Relaxed structures from a DFT study of these cases:
- a 2-atom Ir cluster on bare wurtzite ZnO(10-10)
- a single Ir adatom on bare wurtzite ZnO(10-10)
- a 3-atom Ir cluster on bare wurtzite ZnO(10-10)
- a 4-atom Ir cluster on bare wurtzite ZnO(10-10)
- a 5-atom Ir cluster on bare wurtzite ZnO(10-10)
- a 6-atom Ir cluster on bare wurtzite ZnO(10-10)

They can include metastable forms and reference structures, such as a clean host or a free molecule. Learned potentials proposed many of the starting structures, and made any amorphous part.

A slab (Ir2O64Zn64), relaxed in r2SCAN+rVV10 with the first 64 atoms held:
130
Lattice="12.9027 0 0 0 10.3924 0 0 0 27.8" pbc="T T F"
O 1.607 1.972 2
O 4.833 1.972 2
O 8.059 1.972 2
O 11.284 1.972 2
O 1.607 7.168 2
O 4.833 7.168 2
O 8.059 7.168 2
O 11.284 7.168 2
Zn 1.607 0.163 2.344
Zn 4.833 0.163 2.344
Zn 8.059 0.163 2.344
Zn 11.284 0.163 2.344
Zn 1.607 5.359 2.344
Zn 4.833 5.359 2.344
Zn 8.059 5.359 2.344
Zn 11.284 5.359 2.344
Zn 3.22 2.578 2.815
Zn 6.446 2.578 2.815
Zn 9.671 2.578 2.815
Zn 12.897 2.578 2.815
Zn 3.22 7.774 2.815
Zn 6.446 7.774 2.815
Zn 9.671 7.774 2.815
Zn 12.897 7.774 2.815
O 3.22 4.541 2.964
O 6.446 4.541 2.964
O 9.671 4.541 2.964
O 12.897 4.541 2.964
O 3.22 9.737 2.964
O 6.446 9.737 2.964
O 9.671 9.737 2.964
O 12.897 9.737 2.964
O 3.22 1.941 4.765
O 6.446 1.941 4.765
O 9.671 1.941 4.765
O 12.897 1.941 4.765
O 3.22 7.137 4.765
O 6.446 7.137 4.765
O 9.671 7.137 4.765
O 12.897 7.137 4.765
Zn 3.22 5.179 4.878
Zn 6.446 5.179 4.878
Zn 9.671 5.179 4.878
Zn 12.897 5.179 4.878
Zn 3.22 10.376 4.878
Zn 6.446 10.376 4.878
Zn 9.671 10.376 4.878
Zn 12.897 10.376 4.878
Zn 1.607 2.556 5.675
Zn 4.833 2.556 5.675
Zn 8.059 2.556 5.675
Zn 11.284 2.556 5.675
Zn 1.607 7.752 5.675
Zn 4.833 7.752 5.675
Zn 8.059 7.752 5.675
Zn 11.284 7.752 5.675
O 1.607 4.53 5.758
O 4.833 4.53 5.758
O 8.059 4.53 5.758
O 11.284 4.53 5.758
O 1.607 9.726 5.758
O 4.833 9.726 5.758
O 8.059 9.726 5.758
O 11.284 9.726 5.758
O 11.287 1.944 7.544
O 11.298 7.131 7.548
O 4.827 1.94 7.57
O 8.046 1.95 7.563
O 1.57 1.951 7.588
Zn 1.597 5.154 7.644
Zn 8.063 5.16 7.634
Zn 11.321 5.172 7.592
O 1.594 7.126 7.55
O 4.844 7.117 7.571
O 8.063 7.121 7.55
Zn 4.826 10.348 7.64
Zn 1.603 10.364 7.644
Zn 8.041 10.363 7.635
Zn 11.293 10.367 7.627
Zn 4.856 5.144 7.655
Zn 3.208 7.758 8.443
Zn 9.69 7.832 8.398
Zn 9.682 2.514 8.47
Zn 12.852 2.53 8.537
Zn 3.2 2.584 8.453
Zn 6.44 2.579 8.461
O 3.225 4.542 8.529
O 9.702 4.507 8.522
Zn 6.459 7.749 8.463
Zn 12.891 7.83 8.457
O 3.215 9.721 8.536
O 6.44 9.71 8.541
O 9.668 9.768 8.512
O 6.488 4.546 8.629
O 12.874 4.507 8.559
O 12.89 9.788 8.566
O 9.628 7.16 10.245
O 9.733 1.857 10.324
Zn 9.982 5.269 10.253
O 0.071 7.131 10.282
O 3.188 1.921 10.356
O 6.425 1.938 10.364
Zn 12.883 5.166 10.431
O 3.208 7.139 10.363
O 6.486 7.083 10.4
O 12.699 1.964 10.483
Zn 3.15 5.172 10.483
Zn 3.214 10.347 10.483
Zn 6.422 10.347 10.474
Zn 9.767 10.271 10.491
Zn 6.381 5.137 10.556
Zn 12.791 10.333 10.558
Zn 1.525 2.638 10.991
Zn 4.794 2.741 11
Zn 4.843 7.902 10.979
Zn 1.597 7.999 10.998
Zn 8.085 7.993 10.975
Zn 8.1 2.455 11.102
O 1.56 4.47 11.224
Zn 11.17 2.865 11.316
O 4.745 4.554 11.311
Zn 11.311 7.602 11.297
O 11.274 9.483 11.309
O 4.826 9.721 11.287
O 1.578 9.821 11.302
O 8.068 9.812 11.282
O 7.535 4.233 11.929
Ir 9.344 4.317 12.392
Ir 11.46 5.227 12.516
O 12.525 5.872 13.695

A slab (Ir2O64Zn64, net moment 4 μB), relaxed in PBEsol with the first 64 atoms held:
130
Lattice="12.9027 0 0 0 10.3924 0 0 0 27.8" pbc="T T F"
O 1.607 1.972 2
O 4.833 1.972 2
O 8.059 1.972 2
O 11.284 1.972 2
O 1.607 7.168 2
O 4.833 7.168 2
O 8.059 7.168 2
O 11.284 7.168 2
Zn 1.607 0.163 2.344
Zn 4.833 0.163 2.344
Zn 8.059 0.163 2.344
Zn 11.284 0.163 2.344
Zn 1.607 5.359 2.344
Zn 4.833 5.359 2.344
Zn 8.059 5.359 2.344
Zn 11.284 5.359 2.344
Zn 3.22 2.578 2.815
Zn 6.446 2.578 2.815
Zn 9.671 2.578 2.815
Zn 12.897 2.578 2.815
Zn 3.22 7.774 2.815
Zn 6.446 7.774 2.815
Zn 9.671 7.774 2.815
Zn 12.897 7.774 2.815
O 3.22 4.541 2.964
O 6.446 4.541 2.964
O 9.671 4.541 2.964
O 12.897 4.541 2.964
O 3.22 9.737 2.964
O 6.446 9.737 2.964
O 9.671 9.737 2.964
O 12.897 9.737 2.964
O 3.22 1.941 4.765
O 6.446 1.941 4.765
O 9.671 1.941 4.765
O 12.897 1.941 4.765
O 3.22 7.137 4.765
O 6.446 7.137 4.765
O 9.671 7.137 4.765
O 12.897 7.137 4.765
Zn 3.22 5.179 4.878
Zn 6.446 5.179 4.878
Zn 9.671 5.179 4.878
Zn 12.897 5.179 4.878
Zn 3.22 10.376 4.878
Zn 6.446 10.376 4.878
Zn 9.671 10.376 4.878
Zn 12.897 10.376 4.878
Zn 1.607 2.556 5.675
Zn 4.833 2.556 5.675
Zn 8.059 2.556 5.675
Zn 11.284 2.556 5.675
Zn 1.607 7.752 5.675
Zn 4.833 7.752 5.675
Zn 8.059 7.752 5.675
Zn 11.284 7.752 5.675
O 1.607 4.53 5.758
O 4.833 4.53 5.758
O 8.059 4.53 5.758
O 11.284 4.53 5.758
O 1.607 9.726 5.758
O 4.833 9.726 5.758
O 8.059 9.726 5.758
O 11.284 9.726 5.758
O 1.61 7.125 7.545
O 4.83 7.125 7.545
O 1.601 1.949 7.569
O 4.839 1.949 7.569
O 8.062 1.93 7.565
O 11.281 1.93 7.565
Zn 1.613 5.165 7.634
Zn 4.827 5.165 7.634
Zn 8.057 5.165 7.644
Zn 11.285 5.165 7.644
O 8.038 7.134 7.577
O 11.305 7.134 7.577
Zn 8.064 10.337 7.648
Zn 11.278 10.337 7.648
Zn 1.587 10.359 7.634
Zn 4.853 10.359 7.634
Zn 9.671 2.586 8.448
Zn 3.22 7.851 8.426
Zn 3.22 2.522 8.474
Zn 6.455 2.561 8.461
Zn 12.887 2.561 8.461
Zn 0.037 7.779 8.502
Zn 6.402 7.779 8.502
Zn 9.671 7.753 8.46
O 3.22 9.807 8.523
O 0.007 4.527 8.573
O 3.22 4.496 8.584
O 6.433 4.527 8.573
O 9.671 4.547 8.575
O 6.449 9.742 8.555
O 9.671 9.717 8.56
O 12.893 9.742 8.555
O 3.22 7.212 10.232
O 3.22 1.889 10.417
O 6.446 1.897 10.381
O 9.671 1.92 10.356
O 12.897 1.897 10.382
Zn 3.22 5.306 10.37
O 0.019 7.148 10.39
O 6.421 7.148 10.39
O 9.671 7.121 10.391
Zn 6.537 5.22 10.451
Zn 9.671 5.161 10.545
Zn 12.806 5.22 10.451
Zn 3.22 10.215 10.512
Zn 0.029 10.277 10.525
Zn 6.411 10.277 10.525
Zn 9.671 10.343 10.509
Zn 1.6 2.643 11.019
Zn 4.84 2.642 11.02
Zn 8.062 2.723 10.981
Zn 11.281 2.723 10.981
Zn 8.041 7.96 10.979
Zn 11.302 7.96 10.979
O 1.612 9.66 11.336
O 4.828 9.66 11.336
O 8.06 9.77 11.342
O 11.282 9.77 11.343
O 1.559 4.513 11.366
O 4.881 4.513 11.366
O 8.054 4.528 11.363
O 11.289 4.528 11.363
Zn 1.684 7.773 11.432
Zn 4.756 7.773 11.432
Ir 2.058 5.751 12.888
Ir 4.382 5.751 12.888

A slab (Ir2O64Zn64, net moment 4 μB), relaxed in rev-vdW-DF2 with the first 64 atoms held:
130
Lattice="12.9027 0 0 0 10.3924 0 0 0 27.8" pbc="T T F"
O 1.607 1.972 2
O 4.833 1.972 2
O 8.059 1.972 2
O 11.284 1.972 2
O 1.607 7.168 2
O 4.833 7.168 2
O 8.059 7.168 2
O 11.284 7.168 2
Zn 1.607 0.163 2.344
Zn 4.833 0.163 2.344
Zn 8.059 0.163 2.344
Zn 11.284 0.163 2.344
Zn 1.607 5.359 2.344
Zn 4.833 5.359 2.344
Zn 8.059 5.359 2.344
Zn 11.284 5.359 2.344
Zn 3.22 2.578 2.815
Zn 6.446 2.578 2.815
Zn 9.671 2.578 2.815
Zn 12.897 2.578 2.815
Zn 3.22 7.774 2.815
Zn 6.446 7.774 2.815
Zn 9.671 7.774 2.815
Zn 12.897 7.774 2.815
O 3.22 4.541 2.964
O 6.446 4.541 2.964
O 9.671 4.541 2.964
O 12.897 4.541 2.964
O 3.22 9.737 2.964
O 6.446 9.737 2.964
O 9.671 9.737 2.964
O 12.897 9.737 2.964
O 3.22 1.941 4.765
O 6.446 1.941 4.765
O 9.671 1.941 4.765
O 12.897 1.941 4.765
O 3.22 7.137 4.765
O 6.446 7.137 4.765
O 9.671 7.137 4.765
O 12.897 7.137 4.765
Zn 3.22 5.179 4.878
Zn 6.446 5.179 4.878
Zn 9.671 5.179 4.878
Zn 12.897 5.179 4.878
Zn 3.22 10.376 4.878
Zn 6.446 10.376 4.878
Zn 9.671 10.376 4.878
Zn 12.897 10.376 4.878
Zn 1.607 2.556 5.675
Zn 4.833 2.556 5.675
Zn 8.059 2.556 5.675
Zn 11.284 2.556 5.675
Zn 1.607 7.752 5.675
Zn 4.833 7.752 5.675
Zn 8.059 7.752 5.675
Zn 11.284 7.752 5.675
O 1.607 4.53 5.758
O 4.833 4.53 5.758
O 8.059 4.53 5.758
O 11.284 4.53 5.758
O 1.607 9.726 5.758
O 4.833 9.726 5.758
O 8.059 9.726 5.758
O 11.284 9.726 5.758
O 1.601 1.946 7.588
O 4.839 1.946 7.588
O 8.062 1.933 7.587
O 11.28 1.933 7.587
O 1.613 7.129 7.571
O 4.827 7.129 7.571
O 8.038 7.137 7.6
O 11.305 7.137 7.6
Zn 1.611 5.158 7.656
Zn 4.829 5.158 7.656
Zn 8.059 5.157 7.669
Zn 11.283 5.157 7.669
Zn 1.589 10.345 7.659
Zn 4.851 10.346 7.659
Zn 8.065 10.329 7.672
Zn 11.278 10.329 7.672
Zn 3.22 2.508 8.527
Zn 6.454 2.547 8.517
Zn 12.889 2.547 8.517
Zn 9.671 2.575 8.508
Zn 9.671 7.741 8.521
Zn 3.22 7.827 8.509
O 0.007 4.527 8.629
O 3.22 4.493 8.624
O 6.433 4.527 8.629
O 9.671 4.549 8.639
Zn 0.037 7.766 8.562
Zn 6.403 7.766 8.562
O 6.45 9.743 8.613
O 9.671 9.719 8.619
O 12.893 9.743 8.613
O 3.22 9.8 8.585
O 3.22 7.198 10.338
O 9.671 1.923 10.434
Zn 3.22 5.28 10.431
O 3.22 1.895 10.487
O 6.444 1.903 10.455
O 12.899 1.903 10.455
Zn 6.527 5.205 10.524
Zn 12.815 5.205 10.524
O 0.025 7.146 10.468
O 6.415 7.146 10.468
O 9.671 7.122 10.47
Zn 9.671 5.152 10.632
Zn 3.22 10.211 10.587
Zn 0.028 10.272 10.599
Zn 6.412 10.272 10.599
Zn 9.671 10.332 10.585
Zn 8.061 2.702 11.129
Zn 11.282 2.702 11.129
Zn 8.036 7.938 11.127
Zn 11.306 7.938 11.127
Zn 1.601 2.627 11.162
Zn 4.839 2.627 11.162
O 1.612 9.668 11.45
O 4.828 9.668 11.45
O 1.582 4.521 11.476
O 4.858 4.521 11.476
O 8.045 4.529 11.479
O 11.297 4.529 11.479
O 8.06 9.767 11.458
O 11.283 9.767 11.458
Zn 1.679 7.768 11.566
Zn 4.761 7.768 11.566
Ir 2.049 5.743 13.056
Ir 4.391 5.743 13.055

A slab (Ir2O64Zn64, net moment 2 μB), relaxed in PBEsol with the first 64 atoms held:
130
Lattice="12.9027 0 0 0 10.3924 0 0 0 27.8" pbc="T T F"
O 1.607 1.972 2
O 4.833 1.972 2
O 8.059 1.972 2
O 11.284 1.972 2
O 1.607 7.168 2
O 4.833 7.168 2
O 8.059 7.168 2
O 11.284 7.168 2
Zn 1.607 0.163 2.344
Zn 4.833 0.163 2.344
Zn 8.059 0.163 2.344
Zn 11.284 0.163 2.344
Zn 1.607 5.359 2.344
Zn 4.833 5.359 2.344
Zn 8.059 5.359 2.344
Zn 11.284 5.359 2.344
Zn 3.22 2.578 2.815
Zn 6.446 2.578 2.815
Zn 9.671 2.578 2.815
Zn 12.897 2.578 2.815
Zn 3.22 7.774 2.815
Zn 6.446 7.774 2.815
Zn 9.671 7.774 2.815
Zn 12.897 7.774 2.815
O 3.22 4.541 2.964
O 6.446 4.541 2.964
O 9.671 4.541 2.964
O 12.897 4.541 2.964
O 3.22 9.737 2.964
O 6.446 9.737 2.964
O 9.671 9.737 2.964
O 12.897 9.737 2.964
O 3.22 1.941 4.765
O 6.446 1.941 4.765
O 9.671 1.941 4.765
O 12.897 1.941 4.765
O 3.22 7.137 4.765
O 6.446 7.137 4.765
O 9.671 7.137 4.765
O 12.897 7.137 4.765
Zn 3.22 5.179 4.878
Zn 6.446 5.179 4.878
Zn 9.671 5.179 4.878
Zn 12.897 5.179 4.878
Zn 3.22 10.376 4.878
Zn 6.446 10.376 4.878
Zn 9.671 10.376 4.878
Zn 12.897 10.376 4.878
Zn 1.607 2.556 5.675
Zn 4.833 2.556 5.675
Zn 8.059 2.556 5.675
Zn 11.284 2.556 5.675
Zn 1.607 7.752 5.675
Zn 4.833 7.752 5.675
Zn 8.059 7.752 5.675
Zn 11.284 7.752 5.675
O 1.607 4.53 5.758
O 4.833 4.53 5.758
O 8.059 4.53 5.758
O 11.284 4.53 5.758
O 1.607 9.726 5.758
O 4.833 9.726 5.758
O 8.059 9.726 5.758
O 11.284 9.726 5.758
O 1.611 1.923 7.572
O 4.816 1.942 7.566
O 8.075 1.941 7.566
O 11.28 1.923 7.572
Zn 1.609 5.166 7.644
Zn 4.814 5.167 7.636
Zn 8.077 5.167 7.637
Zn 11.283 5.166 7.644
O 1.626 7.148 7.594
O 4.804 7.135 7.55
O 8.087 7.135 7.55
O 11.266 7.148 7.593
Zn 4.781 10.365 7.606
Zn 8.109 10.365 7.607
Zn 1.613 10.336 7.663
Zn 11.278 10.336 7.663
Zn 6.446 2.625 8.39
Zn 6.446 7.752 8.41
O 6.445 9.722 8.408
Zn 3.212 2.587 8.472
Zn 9.679 2.587 8.472
Zn 12.897 2.576 8.453
O 6.446 4.559 8.518
Zn 3.247 7.776 8.52
Zn 9.645 7.776 8.52
Zn 12.897 7.776 8.464
O 3.215 4.548 8.58
O 9.677 4.548 8.58
O 12.897 4.54 8.557
O 3.235 9.744 8.625
O 9.656 9.744 8.624
O 12.897 9.738 8.589
Zn 6.444 0.087 10.168
O 6.446 7.104 10.241
O 6.446 2.012 10.316
O 3.238 1.912 10.398
O 9.653 1.913 10.398
O 12.897 1.931 10.38
O 12.897 7.143 10.398
Zn 3.223 5.203 10.526
Zn 6.445 5.167 10.464
Zn 9.668 5.202 10.527
Zn 12.897 5.168 10.509
O 3.285 7.188 10.464
O 9.608 7.188 10.463
Zn 12.897 10.358 10.549
Zn 3.259 10.343 10.568
Zn 9.632 10.343 10.567
Zn 1.615 2.764 10.97
Zn 4.827 2.797 10.982
Zn 8.064 2.799 10.983
Zn 11.276 2.763 10.97
Zn 1.616 7.953 11.01
Zn 11.277 7.953 11.01
O 1.611 4.572 11.326
O 4.841 4.599 11.338
O 8.05 4.601 11.341
O 11.28 4.572 11.327
Zn 4.932 7.788 11.263
Zn 7.96 7.784 11.263
O 5.014 9.823 11.339
O 7.877 9.822 11.335
O 1.632 9.768 11.368
O 11.259 9.768 11.368
Ir 6.45 9.17 12.749
Ir 6.467 8.435 14.827

A slab (Ir2O64Zn64, net moment 2 μB), relaxed in rev-vdW-DF2 with the first 64 atoms held:
130
Lattice="12.9027 0 0 0 10.3924 0 0 0 27.8" pbc="T T F"
O 1.607 1.972 2
O 4.833 1.972 2
O 8.059 1.972 2
O 11.284 1.972 2
O 1.607 7.168 2
O 4.833 7.168 2
O 8.059 7.168 2
O 11.284 7.168 2
Zn 1.607 0.163 2.344
Zn 4.833 0.163 2.344
Zn 8.059 0.163 2.344
Zn 11.284 0.163 2.344
Zn 1.607 5.359 2.344
Zn 4.833 5.359 2.344
Zn 8.059 5.359 2.344
Zn 11.284 5.359 2.344
Zn 3.22 2.578 2.815
Zn 6.446 2.578 2.815
Zn 9.671 2.578 2.815
Zn 12.897 2.578 2.815
Zn 3.22 7.774 2.815
Zn 6.446 7.774 2.815
Zn 9.671 7.774 2.815
Zn 12.897 7.774 2.815
O 3.22 4.541 2.964
O 6.446 4.541 2.964
O 9.671 4.541 2.964
O 12.897 4.541 2.964
O 3.22 9.737 2.964
O 6.446 9.737 2.964
O 9.671 9.737 2.964
O 12.897 9.737 2.964
O 3.22 1.941 4.765
O 6.446 1.941 4.765
O 9.671 1.941 4.765
O 12.897 1.941 4.765
O 3.22 7.137 4.765
O 6.446 7.137 4.765
O 9.671 7.137 4.765
O 12.897 7.137 4.765
Zn 3.22 5.179 4.878
Zn 6.446 5.179 4.878
Zn 9.671 5.179 4.878
Zn 12.897 5.179 4.878
Zn 3.22 10.376 4.878
Zn 6.446 10.376 4.878
Zn 9.671 10.376 4.878
Zn 12.897 10.376 4.878
Zn 1.607 2.556 5.675
Zn 4.833 2.556 5.675
Zn 8.059 2.556 5.675
Zn 11.284 2.556 5.675
Zn 1.607 7.752 5.675
Zn 4.833 7.752 5.675
Zn 8.059 7.752 5.675
Zn 11.284 7.752 5.675
O 1.607 4.53 5.758
O 4.833 4.53 5.758
O 8.059 4.53 5.758
O 11.284 4.53 5.758
O 1.607 9.726 5.758
O 4.833 9.726 5.758
O 8.059 9.726 5.758
O 11.284 9.726 5.758
O 1.612 1.924 7.593
O 4.815 1.942 7.586
O 8.076 1.942 7.585
O 11.279 1.924 7.594
O 1.626 7.149 7.615
O 4.804 7.134 7.569
O 8.087 7.134 7.569
O 11.265 7.149 7.615
Zn 4.779 10.354 7.631
Zn 8.112 10.354 7.631
Zn 1.609 5.157 7.67
Zn 4.814 5.156 7.662
Zn 8.078 5.156 7.662
Zn 11.282 5.157 7.67
Zn 1.613 10.326 7.691
Zn 11.278 10.326 7.691
Zn 3.213 2.57 8.535
Zn 6.446 2.607 8.451
Zn 9.678 2.57 8.535
Zn 12.897 2.561 8.512
Zn 6.446 7.735 8.47
Zn 12.897 7.761 8.524
O 6.446 9.719 8.457
O 3.215 4.545 8.639
O 9.677 4.545 8.639
O 12.897 4.538 8.615
O 6.446 4.556 8.573
Zn 3.248 7.761 8.578
Zn 9.643 7.762 8.578
O 12.897 9.736 8.649
O 3.235 9.743 8.684
O 9.656 9.743 8.684
Zn 6.445 0.049 10.243
O 6.445 7.106 10.315
O 6.446 1.994 10.386
O 3.24 1.903 10.474
O 9.651 1.904 10.474
O 12.897 1.925 10.456
Zn 6.445 5.157 10.535
O 12.897 7.137 10.474
O 3.285 7.178 10.535
O 9.607 7.178 10.535
Zn 3.227 5.182 10.606
Zn 9.665 5.182 10.606
Zn 12.897 5.151 10.586
Zn 12.897 10.341 10.628
Zn 3.265 10.321 10.655
Zn 9.626 10.321 10.655
Zn 1.617 2.734 11.12
Zn 11.274 2.734 11.12
Zn 4.836 2.763 11.132
Zn 8.055 2.763 11.132
Zn 1.618 7.921 11.159
Zn 11.274 7.921 11.159
O 1.612 4.562 11.443
O 11.28 4.562 11.443
Zn 4.929 7.756 11.397
Zn 7.963 7.754 11.397
O 7.868 9.81 11.45
O 4.846 4.586 11.455
O 8.045 4.587 11.455
O 1.633 9.756 11.485
O 5.023 9.81 11.451
O 11.258 9.756 11.485
Ir 6.448 9.118 12.901
Ir 6.455 8.29 14.97

A slab (Ir3O64Zn64, net moment 3 μB), relaxed in r2SCAN+rVV10 with the first 64 atoms held:
131
Lattice="12.9027 0 0 0 10.3924 0 0 0 27.8" pbc="T T F"
O 1.607 1.972 2
O 4.833 1.972 2
O 8.059 1.972 2
O 11.284 1.972 2
O 1.607 7.168 2
O 4.833 7.168 2
O 8.059 7.168 2
O 11.284 7.168 2
Zn 1.607 0.163 2.344
Zn 4.833 0.163 2.344
Zn 8.059 0.163 2.344
Zn 11.284 0.163 2.344
Zn 1.607 5.359 2.344
Zn 4.833 5.359 2.344
Zn 8.059 5.359 2.344
Zn 11.284 5.359 2.344
Zn 3.22 2.578 2.815
Zn 6.446 2.578 2.815
Zn 9.671 2.578 2.815
Zn 12.897 2.578 2.815
Zn 3.22 7.774 2.815
Zn 6.446 7.774 2.815
Zn 9.671 7.774 2.815
Zn 12.897 7.774 2.815
O 3.22 4.541 2.964
O 6.446 4.541 2.964
O 9.671 4.541 2.964
O 12.897 4.541 2.964
O 3.22 9.737 2.964
O 6.446 9.737 2.964
O 9.671 9.737 2.964
O 12.897 9.737 2.964
O 3.22 1.941 4.765
O 6.446 1.941 4.765
O 9.671 1.941 4.765
O 12.897 1.941 4.765
O 3.22 7.137 4.765
O 6.446 7.137 4.765
O 9.671 7.137 4.765
O 12.897 7.137 4.765
Zn 3.22 5.179 4.878
Zn 6.446 5.179 4.878
Zn 9.671 5.179 4.878
Zn 12.897 5.179 4.878
Zn 3.22 10.376 4.878
Zn 6.446 10.376 4.878
Zn 9.671 10.376 4.878
Zn 12.897 10.376 4.878
Zn 1.607 2.556 5.675
Zn 4.833 2.556 5.675
Zn 8.059 2.556 5.675
Zn 11.284 2.556 5.675
Zn 1.607 7.752 5.675
Zn 4.833 7.752 5.675
Zn 8.059 7.752 5.675
Zn 11.284 7.752 5.675
O 1.607 4.53 5.758
O 4.833 4.53 5.758
O 8.059 4.53 5.758
O 11.284 4.53 5.758
O 1.607 9.726 5.758
O 4.833 9.726 5.758
O 8.059 9.726 5.758
O 11.284 9.726 5.758
O 4.836 1.922 7.538
O 8.055 1.922 7.538
O 1.628 1.939 7.574
O 11.263 1.939 7.574
Zn 1.599 5.142 7.642
Zn 11.293 5.142 7.642
Zn 4.813 5.165 7.629
Zn 8.078 5.165 7.629
O 1.6 7.125 7.558
O 4.827 7.146 7.565
O 8.065 7.146 7.565
O 11.291 7.125 7.558
Zn 1.607 10.364 7.638
Zn 4.846 10.358 7.635
Zn 8.046 10.358 7.635
Zn 11.284 10.364 7.638
Zn 6.446 2.637 8.424
Zn 3.205 7.76 8.445
Zn 9.686 7.76 8.445
Zn 12.897 7.779 8.444
Zn 3.267 2.577 8.496
Zn 9.624 2.577 8.496
Zn 12.897 2.561 8.451
O 3.215 4.538 8.535
O 9.677 4.538 8.535
O 6.446 4.595 8.5
Zn 6.446 7.733 8.459
O 12.897 4.524 8.554
O 3.232 9.724 8.557
O 6.446 9.701 8.604
O 9.659 9.724 8.558
O 12.897 9.74 8.565
O 6.446 2.011 10.229
O 3.19 7.085 10.349
O 9.701 7.085 10.35
Zn 3.145 0.023 10.43
Zn 9.746 0.023 10.431
Zn 6.446 0.094 10.41
O 12.897 1.929 10.374
O 3.258 1.956 10.383
O 9.633 1.956 10.384
O 6.446 7.068 10.377
O 12.897 7.124 10.351
Zn 6.446 5.012 10.473
Zn 3.232 5.079 10.492
Zn 9.66 5.079 10.493
Zn 12.897 5.151 10.5
Zn 12.897 10.363 10.526
Zn 1.629 2.739 10.984
Zn 11.263 2.739 10.984
Zn 4.817 7.75 11.009
Zn 8.075 7.751 11.01
Zn 1.601 7.925 10.989
Zn 11.29 7.925 10.989
O 4.829 4.505 11.309
O 8.063 4.504 11.31
O 1.599 4.553 11.324
O 11.292 4.553 11.324
O 4.748 9.613 11.34
O 8.143 9.613 11.341
O 1.615 9.737 11.339
O 11.277 9.737 11.339
Zn 4.926 2.614 11.44
Zn 7.965 2.614 11.439
Ir 5.198 0.509 12.821
Ir 7.691 0.51 12.821
Ir 6.444 2.228 13.869

A slab (Ir3O64Zn64, net moment 3 μB), relaxed in r2SCAN+rVV10 with the first 64 atoms held:
131
Lattice="12.9027 0 0 0 10.3924 0 0 0 27.8" pbc="T T F"
O 1.607 1.972 2
O 4.833 1.972 2
O 8.059 1.972 2
O 11.284 1.972 2
O 1.607 7.168 2
O 4.833 7.168 2
O 8.059 7.168 2
O 11.284 7.168 2
Zn 1.607 0.163 2.344
Zn 4.833 0.163 2.344
Zn 8.059 0.163 2.344
Zn 11.284 0.163 2.344
Zn 1.607 5.359 2.344
Zn 4.833 5.359 2.344
Zn 8.059 5.359 2.344
Zn 11.284 5.359 2.344
Zn 3.22 2.578 2.815
Zn 6.446 2.578 2.815
Zn 9.671 2.578 2.815
Zn 12.897 2.578 2.815
Zn 3.22 7.774 2.815
Zn 6.446 7.774 2.815
Zn 9.671 7.774 2.815
Zn 12.897 7.774 2.815
O 3.22 4.541 2.964
O 6.446 4.541 2.964
O 9.671 4.541 2.964
O 12.897 4.541 2.964
O 3.22 9.737 2.964
O 6.446 9.737 2.964
O 9.671 9.737 2.964
O 12.897 9.737 2.964
O 3.22 1.941 4.765
O 6.446 1.941 4.765
O 9.671 1.941 4.765
O 12.897 1.941 4.765
O 3.22 7.137 4.765
O 6.446 7.137 4.765
O 9.671 7.137 4.765
O 12.897 7.137 4.765
Zn 3.22 5.179 4.878
Zn 6.446 5.179 4.878
Zn 9.671 5.179 4.878
Zn 12.897 5.179 4.878
Zn 3.22 10.376 4.878
Zn 6.446 10.376 4.878
Zn 9.671 10.376 4.878
Zn 12.897 10.376 4.878
Zn 1.607 2.556 5.675
Zn 4.833 2.556 5.675
Zn 8.059 2.556 5.675
Zn 11.284 2.556 5.675
Zn 1.607 7.752 5.675
Zn 4.833 7.752 5.675
Zn 8.059 7.752 5.675
Zn 11.284 7.752 5.675
O 1.607 4.53 5.758
O 4.833 4.53 5.758
O 8.059 4.53 5.758
O 11.284 4.53 5.758
O 1.607 9.726 5.758
O 4.833 9.726 5.758
O 8.059 9.726 5.758
O 11.284 9.726 5.758
O 1.61 1.929 7.559
O 4.83 1.929 7.559
O 8.056 1.929 7.559
O 11.287 1.929 7.559
Zn 1.611 5.17 7.637
Zn 4.829 5.17 7.637
Zn 8.059 5.168 7.636
Zn 11.283 5.168 7.635
O 1.597 7.145 7.575
O 4.843 7.145 7.574
O 8.068 7.138 7.557
O 11.275 7.137 7.557
Zn 1.619 10.346 7.635
Zn 4.821 10.346 7.635
Zn 8.055 10.349 7.63
Zn 11.288 10.349 7.63
Zn 3.22 2.577 8.448
Zn 6.443 2.59 8.433
Zn 9.671 2.579 8.437
Zn 12.9 2.591 8.432
O 3.22 4.537 8.548
O 6.444 4.544 8.538
O 9.671 4.53 8.53
O 12.899 4.545 8.538
Zn 3.22 7.778 8.458
Zn 6.475 7.765 8.483
Zn 9.671 7.76 8.497
Zn 12.867 7.765 8.483
O 6.443 9.733 8.54
O 9.671 9.733 8.54
O 12.9 9.733 8.54
O 3.22 9.739 8.573
O 0.012 1.942 10.343
O 6.429 1.941 10.344
O 9.671 1.921 10.348
O 3.221 1.923 10.364
O 3.22 7.145 10.373
O 6.484 7.14 10.377
O 9.671 7.129 10.353
O 12.858 7.14 10.378
Zn 9.672 10.345 10.417
Zn 0.089 10.371 10.429
Zn 6.352 10.371 10.429
Zn 3.219 5.181 10.491
Zn 6.444 5.168 10.482
Zn 9.671 5.158 10.468
Zn 12.898 5.168 10.482
Zn 3.22 10.346 10.532
Zn 8.055 2.73 10.982
Zn 11.288 2.729 10.982
Zn 1.617 2.766 10.979
Zn 4.825 2.767 10.979
Zn 1.582 7.912 11.014
Zn 4.857 7.911 11.014
O 8.058 4.549 11.29
O 11.284 4.548 11.29
O 1.608 4.575 11.31
O 4.831 4.576 11.309
Zn 8.085 7.668 11.344
Zn 11.257 7.666 11.347
O 8.001 9.848 11.266
O 11.342 9.853 11.268
O 1.612 9.73 11.355
O 4.828 9.729 11.356
Ir 8.432 9.252 13.153
Ir 10.911 9.252 13.152
Ir 9.672 8.519 15.008
